Relaxed surfaces of Y2Ge (P-62m)

Miller indices refer to the conventional cell with roughly a = 8.0 Å, c = 4.2 Å. A slab's termination, or an adsorbate's site, needn't be the most stable one. Unless it was free, the lattice is the bulk crystal's, which may come from another functional.

A (10-10) slab with Y4 beyond the crystal's formula (4 Ge and 12 Y atoms, net moment 7.8 μB), relaxed in r2SCAN:
16
Lattice="4.2697 0 0 0 7.9314 0 0 0 27.7978" pbc="T T F"
Y 0 6.08 7.958
Y 2.135 1.066 8.575
Ge 0 0.054 10.357
Y 2.135 5.912 10.495
Y 0 3.287 10.683
Y 2.135 1.031 12.154
Ge 2.135 3.996 12.837
Y 0 6.327 13.252
Y 0 2.361 14.546
Ge 2.135 0.03 14.961
Y 2.135 4.997 15.644
Y 0 7.252 17.114
Y 2.135 1.946 17.303
Ge 0 4.02 17.441
Y 2.135 5.031 19.223
Y 0 2.114 19.84

A (10-10) slab with Y2 beyond the crystal's formula (6 Ge and 14 Y atoms, net moment 13.4 μB), relaxed in r2SCAN:
20
Lattice="4.2697 0 0 0 7.9314 0 0 0 30.2775" pbc="T T F"
Y 0 2.753 7.847
Y 0 6.071 8.96
Ge 2.135 3.96 9.497
Y 2.135 0.97 9.846
Y 0 3.22 11.735
Ge 0 7.91 11.67
Y 2.135 5.896 11.761
Y 2.135 0.985 13.439
Ge 2.135 3.935 14.009
Y 0 6.296 14.538
Y 0 2.33 15.739
Ge 2.135 7.901 16.269
Y 2.135 4.951 16.838
Y 2.135 1.931 18.517
Y 0 7.186 18.543
Ge 0 3.944 18.608
Y 2.135 4.936 20.432
Ge 2.135 7.925 20.781
Y 0 2.106 21.317
Y 0 6.719 22.43

A (10-10) slab (6 Ge and 12 Y atoms, net moment 7.7 μB), relaxed in r2SCAN:
18
Lattice="4.2697 0 0 0 7.9314 0 0 0 27.7978" pbc="T T F"
Y 0 5.762 7.825
Y 2.135 0.998 8.348
Ge 2.135 3.91 8.595
Ge 0 0.132 10.248
Y 2.135 6.022 10.547
Y 0 3.297 10.574
Y 2.135 1.11 12.129
Ge 2.135 4.059 12.854
Y 0 6.428 13.305
Y 0 2.462 14.493
Ge 2.135 0.093 14.944
Y 2.135 5.076 15.669
Y 0 7.262 17.224
Y 2.135 2.056 17.251
Ge 0 4.098 17.55
Ge 2.135 7.875 19.203
Y 2.135 4.964 19.45
Y 0 1.797 19.973

A (10-10) slab with Y2 beyond the crystal's formula (12 Ge and 26 Y atoms, net moment 17.5 μB), relaxed in r2SCAN:
38
Lattice="7.9314 0 0 0 8.5394 0 0 0 30.2775" pbc="T T F"
Y 2.934 0 7.878
Y 6.108 0 9.021
Y 5.667 4.27 9.031
Ge 3.904 2.028 9.591
Ge 3.904 6.512 9.591
Y 0.991 2.195 9.789
Y 0.991 6.345 9.789
Ge 0.034 0 11.603
Y 5.94 2.195 11.74
Ge 0.11 4.27 11.675
Y 5.94 6.345 11.74
Y 3.243 0 11.755
Y 3.28 4.27 11.802
Y 1.035 2.117 13.429
Y 1.035 6.423 13.429
Ge 3.991 2.124 14.031
Ge 3.991 6.415 14.031
Y 6.34 0 14.507
Y 6.349 4.27 14.53
Y 2.383 4.27 15.748
Y 2.374 0 15.77
Ge 0.025 2.124 16.247
Ge 0.025 6.415 16.247
Y 5.001 2.117 16.848
Y 5.001 6.423 16.848
Y 7.208 0 18.522
Y 1.974 2.195 18.538
Y 7.245 4.27 18.476
Y 1.974 6.345 18.538
Ge 4.076 4.27 18.602
Ge 3.999 0 18.674
Y 4.956 2.195 20.489
Y 4.956 6.345 20.489
Ge 7.87 2.028 20.686
Ge 7.87 6.512 20.686
Y 1.701 4.27 21.247
Y 2.142 0 21.257
Y 6.9 0 22.399

A (10-10) slab with Y4 beyond the crystal's formula (12 Ge and 28 Y atoms, net moment 27.4 μB), relaxed in r2SCAN:
40
Lattice="7.9314 0 0 0 8.5394 0 0 0 29.0377" pbc="T T F"
Y 5.957 2.162 7.586
Y 5.957 6.377 7.586
Ge 0.052 4.27 7.872
Y 3.138 4.27 7.934
Y 3.36 0 7.976
Y 0.971 1.983 9.356
Y 0.971 6.556 9.356
Ge 3.982 2.163 9.953
Ge 3.982 6.376 9.953
Y 6.241 0 10.465
Y 6.327 4.27 10.471
Y 2.341 0 11.712
Y 2.289 4.27 11.683
Ge -0.001 2.138 12.214
Ge -0.001 6.401 12.214
Y 4.975 2.149 12.786
Y 4.975 6.39 12.786
Ge 3.967 0 14.519
Y 7.211 0 14.519
Y 1.929 2.124 14.519
Ge 3.927 4.27 14.519
Y 7.222 4.27 14.519
Y 1.929 6.416 14.519
Y 4.975 2.149 16.251
Y 4.975 6.39 16.251
Ge -0.001 2.138 16.823
Ge -0.001 6.401 16.823
Y 2.341 0 17.325
Y 2.289 4.27 17.354
Y 6.241 0 18.573
Y 6.327 4.27 18.566
Ge 3.982 2.163 19.085
Ge 3.982 6.376 19.085
Y 0.971 1.983 19.682
Y 0.971 6.556 19.682
Y 3.36 0 21.061
Y 3.138 4.27 21.104
Ge 0.052 4.27 21.166
Y 5.957 2.162 21.451
Y 5.957 6.377 21.451

A (10-10) slab with Y6 beyond the crystal's formula (3 Ge and 12 Y atoms, net moment 8.2 μB), relaxed in r2SCAN:
15
Lattice="4.2697 0 0 0 7.9314 0 0 0 25.5366" pbc="T T F"
Y 2.135 0.252 7.441
Y 2.135 4.672 7.48
Y 0 2.608 8.997
Y 0 6.179 9.849
Ge 2.135 3.992 10.551
Y 2.135 0.925 10.943
Y 0 3.192 12.768
Y 2.135 5.929 12.768
Ge 0 7.925 12.768
Y 2.135 0.925 14.594
Ge 2.135 3.992 14.985
Y 0 6.179 15.688
Y 0 2.608 16.539
Y 2.135 0.252 18.095
Y 2.135 4.672 18.057
